Relaxed crystal structures

Na3Li2AlSi2O8 (Cmce), relaxed in r2SCAN:
{"group": "Cmce", "cell": {"a": 14.019, "b": 14.642, "c": 7.094}, "sites": [["Na", "8d", 0.1213, 0, 0], ["Na", "8e", 0.25, 0.1513, 0.25], ["Na", "8f", 0, 0.1345, 0.7507], ["Li", "16g", 0.0941, 0.2418, 0.0127], ["Al", "8d", 0.3371, 0, 0], ["Si", "8e", 0.25, 0.3447, 0.25], ["Si", "8f", 0, 0.0978, 0.2837], ["O", "8f", 0, 0.1331, 0.0679], ["O", "8f", 0, 0.1712, 0.4489], ["O", "16g", 0.0942, 0.0289, 0.3045], ["O", "16g", 0.1547, 0.217, 0.7649], ["O", "16g", 0.2421, 0.0886, 0.561]]}

NaLiSiF6 (P321), relaxed in r2SCAN:
{"group": "P321", "cell": {"a": 8.412, "c": 4.873}, "sites": [["Na", "3e", 0.3757, 0, 0], ["Li", "3f", 0.7077, 0, 0.5], ["Si", "1a", 0, 0, 0], ["Si", "2d", "1/3", "2/3", 0.5013], ["F", "6g", 0.0935, 0.9036, 0.7978], ["F", "6g", 0.4046, 0.5492, 0.6991], ["F", "6g", 0.2445, 0.7694, 0.3036]]}

Li2SiS3 (Cmc21), relaxed in r2SCAN:
{"group": "Cmc2_1", "cell": {"a": 11.622, "b": 6.761, "c": 5.976}, "sites": [["Li", "8b", 0.1654, 0.346, 0], ["Si", "4a", 0, 0.1639, 0.4881], ["S", "8b", 0.1515, 0.3065, 0.4008], ["S", "4a", 0, 0.1395, 0.8598]]}

Li4SiS4 (Pnma), relaxed in r2SCAN:
{"group": "Pnma", "cell": {"a": 13.687, "b": 7.852, "c": 6.111}, "sites": [["Li", "4c", 0.4165, 0.75, 0.3455], ["Li", "8d", 0.1753, 0.0142, 0.1589], ["Li", "4b", 0, 0, 0.5], ["Si", "4c", 0.4156, 0.25, 0.367], ["S", "8d", 0.3467, 0.0252, 0.2498], ["S", "4c", 0.0886, 0.75, 0.2157], ["S", "4c", 0.4372, 0.75, 0.7559]]}

LiAlSiI8 (P213), relaxed in r2SCAN:
{"group": "P2_13", "cell": {"a": 12.481}, "sites": [["Li", "4a", 0.4083, 0.4083, 0.4083], ["Al", "4a", 0.8722, 0.8722, 0.8722], ["Si", "4a", 0.133, 0.133, 0.133], ["I", "4a", 0.2463, 0.2463, 0.2463], ["I", "12b", 0.0297, 0.0123, 0.2471], ["I", "4a", 0.757, 0.757, 0.757], ["I", "12b", 0.9987, 0.9953, 0.7642]]}

LiAlSiI6Br2 (P213), relaxed in r2SCAN:
{"group": "P2_13", "cell": {"a": 12.301}, "sites": [["Li", "4a", 0.3848, 0.3848, 0.3848], ["Al", "4a", 0.8711, 0.8711, 0.8711], ["Si", "4a", 0.1343, 0.1343, 0.1343], ["Br", "4a", 0.2393, 0.2393, 0.2393], ["I", "12b", 0.0336, 0.0111, 0.2515], ["Br", "4a", 0.7647, 0.7647, 0.7647], ["I", "12b", 0.9989, 0.9944, 0.7601]]}

LiAlSiI4Br4 (P213), relaxed in r2SCAN:
{"group": "P2_13", "cell": {"a": 11.844}, "sites": [["Li", "4a", 0.4278, 0.4278, 0.4278], ["Al", "4a", 0.8644, 0.8644, 0.8644], ["Si", "4a", 0.1271, 0.1271, 0.1271], ["I", "4a", 0.2461, 0.2461, 0.2461], ["I", "12b", 0.0124, 0.004, 0.2461], ["Br", "4a", 0.7546, 0.7546, 0.7546], ["Br", "12b", 0.9801, 0.9871, 0.7606]]}

LiAlSiI3Br5 (P213), relaxed in r2SCAN:
{"group": "P2_13", "cell": {"a": 11.793}, "sites": [["Li", "4a", 0.3998, 0.3998, 0.3998], ["Al", "4a", 0.8674, 0.8674, 0.8674], ["Si", "4a", 0.1297, 0.1297, 0.1297], ["Br", "4a", 0.2389, 0.2389, 0.2389], ["I", "12b", 0.0167, 0.0079, 0.2515], ["Br", "4a", 0.7571, 0.7571, 0.7571], ["Br", "12b", 0.9831, 0.9901, 0.7622]]}

Li4SiBr8 (P-42m), relaxed in r2SCAN:
{"group": "P-42m", "cell": {"a": 5.402, "c": 11.858}, "sites": [["Si", "1a", 0, 0, 0], ["Br", "4n", 0.2326, 0.2326, 0.1088], ["Li", "4n", 0.2485, 0.2485, 0.4034], ["Br", "4n", 0.2515, 0.2515, 0.623]]}

LiAl2SiBr11 (P1), relaxed in r2SCAN:
{"group": "P1", "cell": {"a": 6.911, "b": 10.033, "c": 9.751, "alpha": 67.74, "beta": 112.91, "gamma": 87.58}, "sites": [["Li", "1a", 0, 0, 0], ["Al", "1a", 0.4698, 1.0598, 0.1492], ["Al", "1a", 0.7661, 0.8724, 0.6487], ["Si", "1a", 0.071, 0.4789, 0.3869], ["Br", "1a", 0.3959, 0.8396, 0.1487], ["Br", "1a", 1.163, 0.2361, 0.9452], ["Br", "1a", 1.0531, 0.6965, 0.3906], ["Br", "1a", 0.689, 0.9174, 0.8415], ["Br", "1a", 0.7823, 0.1142, 0.1375], ["Br", "1a", 0.0778, 0.9334, 0.6509], ["Br", "1a", 0.7118, 0.6511, 0.6545], ["Br", "1a", 0.0735, 0.4961, 0.1562], ["Br", "1a", 0.3686, 0.3268, 0.596], ["Br", "1a", 0.7907, 0.3949, 0.4075], ["Br", "1a", 0.471, 1.0655, 0.3947]]}

Li6SiS4I2 (P1), relaxed in r2SCAN:
{"group": "P1", "cell": {"a": 7.467, "b": 7.388, "c": 7.403, "alpha": 60.11, "beta": 59.68, "gamma": 60.75}, "sites": [["I", "1a", 0, 0, 0], ["I", "1a", 0.2235, 0.2664, 0.2727], ["Si", "1a", 0.4835, 0.522, 0.515], ["S", "1a", 0.5926, 0.6379, 0.6428], ["S", "1a", 0.1349, 0.6343, 0.6236], ["S", "1a", 0.6037, 0.1712, 0.6279], ["S", "1a", 0.6071, 0.6449, 0.1611], ["Li", "1a", 0.4061, 0.607, 1.0271], ["Li", "1a", 0.9647, 0.9996, 0.4087], ["Li", "1a", 0.9533, 0.4265, 0.6491], ["Li", "1a", 0.584, 1.0261, 1.0034], ["Li", "1a", 0.4082, 1.0151, 0.6053], ["Li", "1a", 0.9831, 0.6068, 1.0007]]}

Li6SiS4I2 (Cc), relaxed in r2SCAN:
{"group": "Cc", "cell": {"a": 12.838, "b": 7.41, "c": 12.821, "beta": 108.28}, "sites": [["I", "4a", 0, 0.7449, 0], ["I", "4a", 0.3876, 0.7297, 0.1322], ["Si", "4a", 0.7575, 0.7322, 0.2619], ["S", "4a", 0.9327, 0.7327, 0.316], ["S", "4a", 0.6994, 0.7395, 0.0869], ["S", "4a", 0.7011, 0.9658, 0.3256], ["S", "4a", 0.7002, 0.4956, 0.321], ["Li", "4a", 0.5115, 0.952, 0.2962], ["Li", "4a", 0.5189, 0.4091, 0.2129], ["Li", "4a", 0.2967, 0.7261, 0.305], ["Li", "4a", 0.5188, 0.6327, 0.9899], ["Li", "4a", 0.2008, 0.5373, 1.0148], ["Li", "4a", 0.3047, 0.046, 1.0112]]}

Li6SiS4I2 (P21), relaxed in r2SCAN:
{"group": "P2_1", "cell": {"a": 6.953, "b": 6.254, "c": 13.005, "beta": 91.4}, "sites": [["Si", "2a", 0.1954, 0.49, 0.3511], ["S", "2a", 0.3418, 0.3618, 0.2218], ["S", "2a", 0.3495, 0.3734, 0.4855], ["S", "2a", 0.9098, 0.3695, 0.35], ["S", "2a", 0.7963, 0.3312, 0.6481], ["I", "2a", 0.3133, 0.3941, 0.807], ["I", "2a", 0.8052, 0.3845, 0.0064], ["Li", "2a", 0.2046, 0.4397, 0.0416], ["Li", "2a", 0.1046, 0.4757, 0.6226], ["Li", "2a", 0.6881, 0.4592, 0.2082], ["Li", "2a", 0.7058, 0.488, 0.4799], ["Li", "2a", 0.7229, 0.4798, 0.8112], ["Li", "2a", 0.515, 0.5996, 0.6427]]}
